Relaxed structures from a DFT study of the intrinsic stacking fault on (111) in a random zinc-blende In0.75Ga0.25P alloy

They can include metastable forms and reference structures, such as a clean host or a free molecule. Learned potentials proposed many of the starting structures, and made any amorphous part.

The alloy (18 Ga, 54 In and 72 P atoms), relaxed in r2SCAN:
144
Lattice="12.284 -7.0922 0 0 14.1843 0 -2.0473 1.182 20.0802" pbc="T T T"
In 6.071 -1.213 0.437
In 10.287 -1.155 0.43
In 0.074 2.378 0.378
In 8.199 2.371 0.45
In 6.086 5.923 0.414
In 10.307 5.857 0.441
In 2.047 5.964 0.433
Ga 4.035 9.441 0.384
In 8.17 9.441 0.415
Ga 2.055 12.942 0.432
In 4.05 2.386 0.481
Ga 0.06 9.451 0.487
P 2.078 -1.201 2.808
P 4.104 9.398 2.778
P 0.166 2.439 2.946
P -0.011 9.316 2.894
P 8.229 -4.742 2.967
P 6.169 -1.151 2.974
P 10.34 -1.111 2.983
P 8.035 2.449 2.994
P 6.099 5.796 2.969
P 1.915 5.855 3.012
P 10.269 5.873 2.977
P 4.079 2.529 3.065
In 0.056 0.016 3.744
In 2.057 10.601 3.719
In 10.317 -3.531 3.786
In 4.082 0.049 3.777
In 8.235 0.054 3.825
In 10.216 3.475 3.828
Ga 2.06 3.601 3.795
Ga 6.111 3.583 3.815
In 8.172 7.029 3.798
Ga -0.006 7.089 3.766
In 4.036 7.053 3.761
In 6.12 10.63 3.773
P 2.038 3.563 6.169
P 6.249 3.611 6.213
P -0.111 7.203 6.168
P 10.224 -3.591 6.316
P 6.066 -3.479 6.333
P 4.128 -0.116 6.319
P 8.182 6.937 6.34
P 4.056 7.131 6.291
P 2.146 10.72 6.283
P 0.018 14.128 6.282
P 8.321 0.077 6.369
P 10.146 3.457 6.392
In 2.071 1.175 7.095
In 6.167 1.213 7.1
Ga 10.263 1.189 7.144
In 4.119 4.728 7.07
Ga 8.206 4.684 7.124
In -0.017 4.801 7.088
In 1.984 8.324 7.12
In 6.15 8.277 7.132
Ga 4.101 11.811 7.105
In 8.202 -2.325 7.172
In 10.237 8.196 7.157
In -0.021 11.751 7.178
P 4.1 -2.365 9.486
P 8.27 4.765 9.532
P 10.363 1.107 9.56
P 2.027 1.179 9.627
P 6.141 1.235 9.637
P -0.086 4.789 9.647
P 4.061 4.767 9.615
P 8.358 -2.283 9.72
P 10.266 8.106 9.698
P 1.915 8.347 9.669
P 6.16 8.314 9.657
P -0.126 11.687 9.737
In 6.165 -1.177 10.426
In 8.281 2.359 10.397
Ga 10.224 5.836 10.415
In 2.002 12.943 10.42
In 8.261 -4.717 10.5
Ga 10.314 -1.119 10.46
In -0.023 2.383 10.497
In 4.057 2.399 10.524
In 6.163 5.916 10.473
In 1.998 5.951 10.542
Ga -0.052 9.393 10.469
In 4.057 9.467 10.472
P 10.204 5.889 12.795
P 10.395 -1.084 12.871
P 8.145 2.375 12.941
P -0.012 9.276 12.866
P 8.248 -4.69 13.029
P 6.116 -1.173 12.965
P 0.108 2.453 13.039
P 5.986 5.997 13.03
P 4.098 9.325 13.026
P 2.045 12.927 12.957
P 3.929 2.465 13.069
P 2.044 5.916 13.107
In 10.266 3.515 13.727
In -0.016 14.181 13.741
In 4.046 0.032 13.831
In 8.244 -0.026 13.782
In 6.085 3.586 13.818
Ga 0.056 7.068 13.796
Ga 4.012 7.09 13.839
In 8.168 7.078 13.795
In 2.003 10.529 13.8
In 10.302 -3.444 13.852
Ga 2.004 3.626 13.856
In 6.138 10.63 13.857
P 1.891 3.616 16.238
P 0.107 7.055 16.231
P 3.986 7.184 16.235
P 8.228 -0.122 16.342
P 6.12 3.549 16.348
P 10.258 3.517 16.263
P 8.212 7.093 16.334
P 2.025 10.489 16.348
P -0.03 14.135 16.284
P 6.286 -3.46 16.397
P 10.264 -3.374 16.413
P 4.044 -0.013 16.362
In 10.3 1.141 17.133
Ga 0.005 4.813 17.089
In 4.006 4.77 17.09
Ga 2.02 8.245 17.112
In 6.12 8.291 17.13
In 10.267 -5.84 17.175
Ga 8.247 -2.34 17.183
In 6.159 1.138 17.16
In 1.972 1.227 17.164
In 8.224 4.7 17.199
In 0.002 11.772 17.246
In 4.083 11.761 17.183
P 0.033 4.806 19.493
P 2.025 8.396 19.548
P 8.203 -2.363 19.576
P 4.074 4.717 19.632
P -1.907 1.11 19.723
P 1.903 1.139 19.727
P 6.115 1.151 19.698
P 10.263 1.338 19.683
P 6.17 8.22 19.673
P 3.949 11.735 19.726
P 8.342 4.622 19.75
P -0.01 11.809 19.818

The alloy (18 Ga, 54 In and 72 P atoms), relaxed in r2SCAN:
144
Lattice="12.284 -7.0922 0 0 14.1843 0 0 -2.3641 20.0773" pbc="T T T"
In 10.265 -1.198 0.435
In 0.05 2.449 0.38
In 8.162 2.374 0.448
Ga 2.125 5.901 0.393
Ga 6.062 5.943 0.391
In 0.081 9.39 0.45
Ga 4.1 9.355 0.383
In 8.153 9.425 0.404
In 2.107 -1.194 0.463
In 6.115 -1.179 0.523
In 4.041 2.455 0.467
In 10.19 5.899 0.456
P 2.05 5.767 2.827
P 6.139 5.89 2.781
P 4.124 9.417 2.772
P 8.242 -4.689 2.946
P 0.106 2.461 2.946
P 2.206 -1.125 3.011
P 10.094 -1.106 2.982
P 8.15 2.245 2.997
P 3.942 2.321 3.037
P 10.258 5.892 3.001
P 0.033 9.411 2.984
P 6.133 -1.026 3.097
In 6.078 3.526 3.741
In 4.085 7.057 3.724
In 6.134 -3.521 3.756
In 10.294 -3.489 3.831
In 12.281 -0.087 3.807
In 0.067 0.036 3.773
Ga 8.171 0.027 3.825
Ga 4.107 0.055 3.809
In 10.223 3.476 3.818
Ga 2.032 3.563 3.766
In 8.159 7.104 3.782
In 2.112 10.625 3.757
P 4.09 0.021 6.181
P 8.307 0.06 6.219
P 1.929 3.667 6.166
P 12.269 -7.129 6.309
P 6.175 -3.67 6.305
P 6.105 3.592 6.277
P 4.184 7.174 6.285
P 8.109 7.166 6.339
P 2.071 10.572 6.293
P 10.37 -3.47 6.373
P 12.199 -0.093 6.38
P 10.237 3.39 6.355
In 4.124 -2.373 7.092
In 8.211 -2.339 7.099
Ga 10.263 1.135 7.126
In 6.175 1.19 7.061
In 2.029 1.261 7.082
In 8.198 4.734 7.127
In 4.031 4.777 7.117
Ga 6.141 8.266 7.107
In 10.249 -5.871 7.175
Ga 0.024 4.74 7.151
In 2.021 8.199 7.19
In 0.009 11.749 7.157
P 10.321 1.22 9.535
P 6.14 8.276 9.488
P 4.073 -2.37 9.626
P 8.185 -2.311 9.637
P 1.959 1.248 9.641
P 6.11 1.226 9.606
P 0.122 4.659 9.566
P 10.406 -5.825 9.72
P 3.957 4.805 9.667
P 8.209 4.771 9.652
P 1.916 8.141 9.747
P 0.032 11.654 9.703
In 8.211 -4.725 10.421
In 10.323 -1.185 10.405
Ga 12.27 2.29 10.429
In 4.044 9.395 10.429
In 2.028 -1.158 10.498
In 6.101 -1.142 10.518
Ga 0.078 2.431 10.459
In 4.046 2.407 10.53
In 8.21 2.372 10.468
Ga 1.992 5.849 10.477
In 6.104 5.919 10.464
In 10.31 5.925 10.498
P 12.249 2.334 12.813
P 10.185 -1.17 12.949
P 0.162 2.463 12.869
P 2.035 5.731 12.875
P 8.17 -4.73 12.958
P 2.163 -1.09 13.042
P 8.033 2.446 13.024
P 6.153 5.769 13.015
P 10.3 5.952 13.027
P 4.084 9.368 12.967
P 5.969 -1.087 13.063
P 4.094 2.369 13.093
In 2.028 10.64 13.749
In 10.292 -3.573 13.776
In 6.097 -3.526 13.804
In 8.116 0.038 13.821
In 0.072 0.106 13.85
Ga 2.112 3.52 13.787
Ga 6.059 3.537 13.832
In 10.209 3.537 13.788
In 0.023 7.047 13.755
In 4.065 6.964 13.807
Ga 4.055 0.09 13.862
In 8.185 7.075 13.86
P 3.945 0.094 16.249
P 2.168 3.507 16.217
P 6.029 3.63 16.228
P 10.272 -3.668 16.334
P 6.097 -3.576 16.329
P 10.239 3.563 16.324
P 0.011 7.039 16.3
P 2.012 10.606 16.295
P 8.136 0.003 16.351
P 0.032 0.185 16.41
P 4.101 6.908 16.357
P 8.326 7.169 16.401
In 8.195 -2.415 17.14
In 4.049 -2.307 17.115
Ga 2.052 1.285 17.101
Ga 4.075 4.664 17.149
In 8.142 4.738 17.147
Ga 10.287 -5.887 17.166
In 6.049 1.246 17.152
In 10.241 1.167 17.163
In 0.078 4.638 17.151
In 2.079 8.217 17.186
In 6.134 8.221 17.203
In 0.007 11.905 17.169
P 10.208 -5.926 19.549
P 2.073 1.353 19.517
P 4.085 4.702 19.622
P 8.181 -2.382 19.673
P 4.11 -2.287 19.66
P 10.285 1.138 19.7
P 6.115 1.329 19.716
P 0.155 4.623 19.71
P 8.04 4.642 19.697
P 2.188 8.199 19.729
P 0.008 11.827 19.715
P 6.005 8.215 19.752

The alloy (18 Ga, 54 In and 72 P atoms), relaxed in r2SCAN:
144
Lattice="12.284 -7.0922 0 0 14.1843 0 2.0473 1.182 20.0815" pbc="T T T"
In 12.264 -4.705 0.372
Ga 6.14 -1.244 0.426
In 10.192 -1.237 0.415
In 4.131 2.367 0.414
In 2.111 5.945 0.382
Ga 4.15 9.418 0.425
Ga 8.153 9.488 0.397
In 2.127 12.954 0.445
In 8.167 2.365 0.518
In 12.307 2.358 0.466
In 10.212 5.924 0.454
In 6.08 5.987 0.468
P 6.165 -1.195 2.803
P 8.221 9.437 2.787
P 12.321 -4.729 2.935
P 2.16 5.986 2.946
P 4.088 9.297 2.851
P 10.276 -1.153 2.955
P 4.243 2.433 2.972
P 12.138 2.443 3.006
P 10.206 5.794 3.001
P 5.994 5.87 3.038
P 2.083 12.96 2.979
P 8.181 2.526 3.094
In 8.134 7.072 3.741
In 6.143 10.603 3.703
In 10.234 -3.539 3.792
In 4.147 0.01 3.76
In 8.184 0.038 3.77
In 12.341 0.046 3.815
In 2.114 3.574 3.782
Ga 6.148 3.602 3.795
Ga 10.216 3.579 3.835
In 12.278 7.044 3.795
Ga 4.078 7.094 3.778
In 2.043 10.557 3.818
P 6.131 3.565 6.17
P 10.351 3.611 6.226
P 3.975 7.205 6.174
P 10.167 -3.476 6.345
P 4.115 -0.06 6.295
P 8.226 -0.12 6.314
P 2.031 3.505 6.313
P 12.286 6.944 6.339
P 8.151 7.137 6.277
P 6.235 10.718 6.272
P 12.42 0.075 6.363
P 1.963 10.548 6.386
Ga 8.191 -2.375 7.099
In 6.17 1.176 7.091
In 10.265 1.209 7.098
In 8.213 4.735 7.062
Ga 12.31 4.688 7.122
In 4.075 4.801 7.09
In 6.077 8.323 7.115
In 10.247 8.274 7.126
In 12.301 -2.321 7.179
In 2.053 1.109 7.164
Ga 2.07 8.284 7.15
In 4.075 11.746 7.185
P 8.186 -2.366 9.48
P 12.368 4.766 9.533
P 6.114 1.179 9.624
P 10.232 1.235 9.635
P 8.15 4.767 9.608
P 2.169 8.201 9.566
P 10.255 8.31 9.65
P 12.453 -2.281 9.723
P 2.076 1.015 9.706
P 4.003 4.791 9.652
P 6.002 8.345 9.665
P 3.964 11.685 9.745
In 6.092 -1.24 10.418
In 10.255 -1.179 10.414
In 12.372 2.359 10.401
Ga 2.033 12.928 10.429
In 12.353 -4.716 10.497
In 4.07 2.386 10.507
In 8.146 2.398 10.516
In 10.255 5.911 10.465
Ga 2.121 5.977 10.468
In 6.091 5.95 10.543
Ga 4.04 9.393 10.478
In 8.149 9.461 10.455
P 2.015 12.982 12.813
P 10.215 -1.181 12.948
P 12.242 2.37 12.946
P 2.204 6.015 12.88
P 4.088 9.277 12.878
P 12.343 -4.684 13.024
P 6.136 -1.254 12.954
P 10.082 5.984 13.021
P 8.199 9.314 13.005
P 4.202 2.459 13.052
P 8.016 2.455 13.061
P 6.144 5.913 13.109
In 2.077 10.602 13.743
In 10.225 -3.559 13.844
In 4.08 0.003 13.758
In 8.15 0.019 13.813
In 12.327 -0.03 13.793
In 10.17 3.57 13.808
Ga 4.157 7.064 13.802
Ga 8.117 7.085 13.833
In 12.251 7.086 13.785
In 6.119 10.53 13.786
Ga 6.102 3.627 13.868
In 2.108 3.656 13.858
P 4.209 7.046 16.236
P 8.095 7.185 16.229
P 4.068 -0.036 16.307
P 8.153 -0.041 16.338
P 10.192 3.524 16.336
P 5.994 3.617 16.255
P 12.272 7.112 16.322
P 6.161 10.489 16.331
P 2.059 10.6 16.285
P 10.359 -3.463 16.379
P 12.29 -0.13 16.357
P 2.057 3.73 16.419
In 6.112 1.216 17.15
In 12.278 4.714 17.145
Ga 4.094 4.799 17.106
In 8.113 4.783 17.104
In 2.099 8.2 17.119
Ga 6.133 8.248 17.087
In 8.194 -2.419 17.245
Ga 12.3 -2.355 17.19
In 10.225 1.131 17.204
In 2.049 1.258 17.152
In 10.198 8.315 17.175
In 4.13 11.755 17.195
P 4.119 4.744 19.517
P 6.155 8.412 19.512
P 12.15 -2.439 19.586
P 2.089 1.149 19.691
P 6.277 1.118 19.704
P 12.28 4.715 19.678
P 8.209 4.797 19.65
P 2.027 8.248 19.663
P 10.206 8.411 19.737
P 4.241 11.72 19.745
P 8.178 -2.379 19.817
P 10.107 1.119 19.757

The alloy (18 Ga, 54 In and 72 P atoms), relaxed in r2SCAN:
144
Lattice="12.284 -7.0922 0 0 14.1843 0 0 -2.3641 20.0793" pbc="T T T"
In 10.174 -5.869 0.395
In 2.09 1.204 0.443
In 10.285 1.165 0.441
In 0.074 4.735 0.355
In 4.053 4.792 0.394
In 8.146 4.765 0.434
Ga 2.136 8.29 0.388
Ga 6.039 8.299 0.371
In 0.053 11.798 0.432
Ga 4.094 -2.398 0.466
In 8.168 -2.379 0.456
In 6.129 1.114 0.475
P 2.033 8.261 2.79
P 6.098 8.291 2.762
P 10.242 -5.873 2.944
P 4.09 -2.209 2.863
P 0.154 4.631 2.913
P 8.232 -2.246 3.017
P 6.169 1.039 3.041
P 10.138 1.069 2.983
P 2.201 1.274 3.019
P 3.974 4.668 2.958
P 8.152 4.718 2.977
P 12.261 4.727 2.963
In 6.128 -3.517 3.725
Ga 4.126 0.022 3.75
In 2.081 10.636 3.716
In 10.306 -3.496 3.826
In 0.064 0.04 3.769
Ga 8.191 -0.006 3.818
Ga 2.062 3.541 3.796
In 6.079 3.487 3.774
In 10.212 3.477 3.81
In 0.005 7.026 3.791
In 4.08 7.094 3.76
In 8.146 7.136 3.774
P 4.09 -0.017 6.142
P 8.307 0.055 6.222
P 1.938 3.643 6.194
P 12.266 -7.137 6.311
P 6.183 -3.678 6.287
P 6.095 3.562 6.311
P 4.19 7.177 6.32
P 8.112 7.182 6.339
P 2.056 10.56 6.265
P 10.381 -3.465 6.374
P 12.199 -0.086 6.372
P 10.229 3.387 6.353
In 4.118 -2.401 7.072
In 8.215 -2.345 7.095
Ga 10.26 1.133 7.127
In 2.04 1.23 7.083
In 6.161 1.155 7.068
Ga 0.033 4.742 7.149
In 8.189 4.737 7.113
In 4.032 4.77 7.134
Ga 6.147 8.271 7.123
In 10.256 -5.865 7.178
In 2.018 8.201 7.198
In 0.005 11.741 7.152
P 10.318 1.217 9.534
P 6.146 8.277 9.501
P 4.07 -2.379 9.609
P 8.188 -2.317 9.633
P 1.966 1.235 9.643
P 6.104 1.209 9.612
P 0.127 4.659 9.564
P 8.205 4.77 9.641
P 10.41 -5.828 9.722
P 3.959 4.8 9.684
P 0.03 11.649 9.697
P 1.913 8.14 9.754
In 8.218 -4.725 10.429
In 10.326 -1.188 10.401
Ga 12.265 2.291 10.43
In 4.044 9.395 10.428
In 2.028 -1.17 10.495
In 6.099 -1.16 10.513
Ga 0.084 2.429 10.453
In 4.047 2.399 10.543
In 8.205 2.371 10.459
Ga 1.993 5.847 10.486
In 6.107 5.917 10.474
In 10.306 5.919 10.491
P 12.243 2.347 12.813
P 10.196 -1.165 12.944
P 0.167 2.469 12.863
P 2.037 5.734 12.884
P 8.175 -4.718 12.964
P 2.158 -1.093 13.039
P 8.029 2.452 13.017
P 6.153 5.773 13.027
P 10.29 5.956 13.019
P 4.085 9.38 12.965
P 5.973 -1.094 13.056
P 4.094 2.363 13.108
In 10.302 -3.565 13.778
In 6.099 -3.525 13.819
In 8.121 0.039 13.8
In 0.063 0.107 13.833
Ga 2.112 3.519 13.8
Ga 6.059 3.536 13.844
In 10.2 3.545 13.794
In 4.065 6.979 13.804
In 0.029 7.064 13.752
In 2.025 10.639 13.754
Ga 4.058 0.072 13.859
In 8.183 7.089 13.863
P 3.948 0.055 16.243
P 2.166 3.499 16.235
P 6.029 3.623 16.245
P 10.288 -3.654 16.337
P 6.103 -3.576 16.345
P 8.149 0.002 16.326
P 10.225 3.578 16.333
P 0.022 7.07 16.296
P 2.004 10.602 16.301
P 0.015 0.184 16.39
P 4.103 6.934 16.351
P 8.321 7.193 16.403
In 8.208 -2.407 17.129
In 4.043 -2.341 17.15
Ga 2.051 1.244 17.068
In 6.052 1.215 17.124
In 0.084 4.678 17.141
Ga 4.074 4.692 17.125
In 8.132 4.769 17.149
Ga 10.285 -5.872 17.168
In 10.238 1.178 17.152
In 2.088 8.226 17.219
In 6.135 8.227 17.232
In 0.004 11.916 17.157
P 10.244 -5.859 19.546
P 2.093 1.175 19.452
P 4.087 4.831 19.566
P 4.086 -2.528 19.699
P 8.213 -2.375 19.654
P 6.098 1.154 19.673
P 10.235 1.2 19.683
P 12.277 4.746 19.694
P 0.174 4.817 19.69
P 8.01 4.821 19.694
P 2.177 8.214 19.774
P 6.029 8.228 19.789

The alloy (18 Ga, 54 In and 72 P atoms), relaxed in r2SCAN:
144
Lattice="12.284 -7.0922 0 0 14.1843 0 2.0473 1.182 20.0786" pbc="T T T"
In 8.155 -2.41 0.384
In 2.061 1.175 0.371
In 6.123 1.16 0.447
In 0.05 4.752 0.356
In 4.101 4.809 0.423
Ga 2.169 8.277 0.388
Ga 6.018 8.273 0.412
In 10.172 8.303 0.402
Ga 4.083 11.74 0.445
In 10.311 1.212 0.481
In 8.154 4.729 0.485
In 12.32 4.681 0.451
P 2.21 8.187 2.795
P 6.011 8.2 2.83
P 4.059 11.819 2.833
P 8.179 -2.342 2.919
P 12.307 -2.348 2.913
P 2.022 1.201 2.916
P 6.136 1.342 2.997
P 10.283 1.313 3.038
P 8.207 4.586 3.047
P 12.177 4.625 2.991
P 4.235 4.81 3.002
P 10.195 8.279 2.952
In 4.096 0.01 3.748
In 8.112 7.048 3.735
Ga 4.105 7.093 3.729
In 6.113 10.607 3.743
In 10.236 -3.514 3.823
In 8.196 0.049 3.798
In 12.38 0.046 3.768
In 2.113 3.584 3.781
Ga 6.164 3.59 3.783
Ga 10.235 3.553 3.832
In 12.259 7.043 3.787
In 2.036 10.556 3.78
P 3.984 7.203 6.145
P 6.133 3.553 6.169
P 10.35 3.61 6.233
P 4.091 -0.074 6.291
P 8.237 -0.118 6.342
P 12.439 0.082 6.331
P 2.034 3.503 6.318
P 12.278 6.941 6.336
P 8.137 7.125 6.28
P 6.232 10.715 6.31
P 10.178 -3.457 6.374
P 1.957 10.547 6.361
Ga 8.193 -2.372 7.123
In 6.157 1.16 7.081
In 10.285 1.206 7.101
In 8.209 4.725 7.071
Ga 12.308 4.686 7.119
In 4.082 4.803 7.08
Ga 2.083 8.285 7.131
In 6.072 8.315 7.128
In 10.236 8.277 7.113
In 12.317 -2.304 7.185
In 2.042 1.108 7.169
In 4.062 11.739 7.193
P 8.19 -2.365 9.502
P 12.37 4.767 9.528
P 2.177 8.203 9.55
P 6.113 1.173 9.616
P 10.244 1.231 9.639
P 4.009 4.791 9.641
P 8.152 4.762 9.614
P 10.252 8.312 9.641
P 12.459 -2.272 9.727
P 2.073 1.017 9.709
P 6.005 8.341 9.677
P 3.96 11.686 9.752
In 6.09 -1.241 10.429
In 10.261 -1.178 10.433
In 12.382 2.361 10.396
Ga 2.03 12.93 10.431
In 12.348 -4.711 10.492
In 4.073 2.386 10.496
In 8.148 2.388 10.509
In 6.093 5.944 10.548
In 10.256 5.914 10.459
Ga 2.131 5.981 10.461
Ga 4.039 9.391 10.478
In 8.153 9.46 10.467
P 2.005 12.984 12.814
P 12.244 2.376 12.938
P 2.211 6.014 12.871
P 4.081 9.273 12.876
P 12.338 -4.68 13.02
P 6.136 -1.258 12.967
P 10.222 -1.179 12.971
P 4.204 2.451 13.04
P 10.074 5.99 13.014
P 8.197 9.316 13.018
P 8.016 2.448 13.056
P 6.139 5.906 13.114
In 2.076 10.606 13.745
In 4.073 -0.001 13.753
In 8.151 0.019 13.83
In 12.346 -0.019 13.787
In 10.168 3.576 13.793
In 2.115 3.653 13.841
Ga 4.157 7.063 13.804
Ga 8.108 7.084 13.836
In 12.24 7.092 13.783
In 6.108 10.522 13.792
In 10.228 -3.56 13.866
Ga 6.102 3.615 13.867
P 4.212 7.047 16.24
P 8.081 7.18 16.232
P 12.339 -0.108 16.349
P 4.058 -0.037 16.3
P 10.197 3.541 16.318
P 5.996 3.599 16.254
P 12.257 7.128 16.321
P 6.14 10.478 16.338
P 2.063 10.615 16.286
P 10.372 -3.459 16.407
P 8.169 -0.032 16.361
P 2.078 3.727 16.4
In 2.041 1.263 17.14
In 12.281 4.729 17.13
Ga 4.108 4.799 17.097
In 8.106 4.774 17.095
Ga 6.124 8.238 17.111
In 8.177 -2.429 17.217
Ga 12.341 -2.336 17.157
In 10.268 1.147 17.165
In 6.102 1.196 17.157
In 2.133 8.231 17.153
In 10.173 8.308 17.183
In 4.124 11.769 17.211
P 12.298 -2.333 19.527
P 4.151 4.741 19.494
P 6.141 8.368 19.546
P 8.159 4.722 19.633
P 6.144 0.997 19.709
P 2.012 1.163 19.671
P 10.28 1.184 19.7
P 12.274 4.755 19.655
P 10.046 8.341 19.74
P 2.227 8.379 19.704
P 4.204 11.744 19.765
P 8.062 11.734 19.77

The alloy (18 Ga, 54 In and 72 P atoms), relaxed in r2SCAN:
144
Lattice="12.284 -7.0922 0 0 14.1843 0 -2.0473 1.182 20.0801" pbc="T T T"
In 8.157 -2.406 0.412
In 2.063 1.206 0.411
In 10.322 1.172 0.429
In 8.127 4.737 0.431
In 0.074 4.76 0.413
In 4.081 4.77 0.424
Ga 2.116 8.277 0.41
Ga 6.034 8.288 0.393
In 10.169 8.299 0.38
In 0.047 11.788 0.45
Ga 4.087 11.752 0.423
In 6.125 1.162 0.464
P 4.076 -2.328 2.799
P 1.96 8.202 2.827
P 6.084 8.255 2.795
P 10.201 8.281 2.923
P 8.213 -2.351 2.956
P 10.394 1.098 2.968
P 6.181 1.312 3.023
P 2.043 1.36 2.97
P 4.108 4.592 3
P 8.073 4.619 2.977
P 0.158 4.795 2.998
P -0.031 11.817 2.987
In 4.045 7.042 3.723
Ga 0.049 7.082 3.746
In 6.111 10.64 3.743
In 10.311 -3.518 3.785
In 0.009 0.039 3.772
In 4.094 0.042 3.765
In 8.253 0.038 3.82
Ga 2.084 3.594 3.782
Ga 6.126 3.555 3.81
In 8.131 7.044 3.753
In 2.063 10.604 3.752
In 10.201 3.483 3.852
P 2.051 3.552 6.167
P 6.251 3.606 6.217
P -0.088 7.197 6.161
P 10.231 -3.587 6.322
P 6.072 -3.471 6.315
P 4.139 -0.131 6.316
P 8.174 6.945 6.311
P 4.06 7.122 6.266
P 2.153 10.711 6.316
P 0.001 14.129 6.311
P 8.331 0.079 6.371
P 10.134 3.464 6.413
In 2.077 1.162 7.087
In 6.172 1.208 7.102
Ga 10.276 1.187 7.139
In 4.123 4.726 7.07
Ga 8.196 4.697 7.127
In -0.001 4.797 7.088
In 1.999 8.31 7.132
In 6.145 8.282 7.113
Ga 4.11 11.804 7.117
In 8.207 -2.323 7.169
In 10.22 8.202 7.166
In -0.022 11.747 7.187
P 4.105 -2.363 9.497
P 8.266 4.776 9.534
P 10.369 1.108 9.556
P 2.026 1.172 9.621
P 6.143 1.236 9.639
P -0.083 4.787 9.647
P 4.059 4.766 9.613
P 6.157 8.317 9.64
P 8.36 -2.279 9.717
P 10.256 8.107 9.706
P 1.918 8.342 9.681
P -0.129 11.687 9.749
In 6.171 -1.174 10.43
In 8.286 2.363 10.389
Ga 10.221 5.837 10.428
In 2.002 12.94 10.428
In 8.252 -4.712 10.497
Ga 10.318 -1.117 10.456
In -0.023 2.378 10.492
In 4.054 2.395 10.518
In 1.999 5.945 10.547
In 6.157 5.922 10.47
Ga -0.051 9.392 10.477
In 4.062 9.465 10.473
P 10.201 5.891 12.812
P 10.402 -1.08 12.868
P 8.153 2.377 12.933
P -0.008 9.275 12.876
P 8.245 -4.683 13.024
P 6.128 -1.175 12.966
P 0.109 2.447 13.036
P 5.981 5.995 13.025
P 4.11 9.32 13.025
P 2.045 12.921 12.968
P 3.926 2.453 13.061
P 2.049 5.905 13.11
In 10.267 3.514 13.744
In 10.304 -3.44 13.839
In 4.055 0.022 13.827
In 8.251 -0.02 13.782
In 6.081 3.578 13.796
Ga 0.068 7.063 13.797
Ga 4.01 7.088 13.842
In 8.154 7.088 13.789
In 2.017 10.518 13.802
In -0.016 14.18 13.755
Ga 2.004 3.614 13.861
In 6.141 10.633 13.87
P 1.889 3.599 16.246
P 0.121 7.045 16.232
P 3.975 7.182 16.24
P 8.233 -0.108 16.343
P 6.104 3.544 16.322
P 10.248 3.522 16.286
P 8.17 7.126 16.327
P -0.037 14.144 16.303
P 6.283 -3.448 16.411
P 10.258 -3.364 16.397
P 4.059 -0.027 16.357
P 2.046 10.473 16.351
In 10.238 -5.824 17.146
In 10.322 1.127 17.123
In 8.187 4.729 17.149
Ga 0.001 4.8 17.086
In 4.002 4.768 17.079
Ga 2.02 8.236 17.143
Ga 8.25 -2.326 17.177
In 6.16 1.145 17.158
In 1.997 1.205 17.166
In 6.079 8.312 17.157
In 0.027 11.763 17.214
In 4.085 11.762 17.212
P 0.039 4.742 19.478
P 8.218 -2.318 19.557
P 4.048 4.709 19.613
P 2.031 8.364 19.598
P 2.04 1.017 19.721
P 6.17 1.177 19.691
P 8.184 4.749 19.68
P 5.953 8.348 19.705
P 10.219 8.27 19.678
P -1.865 8.354 19.663
P 0.11 11.74 19.768
P 3.975 11.749 19.761
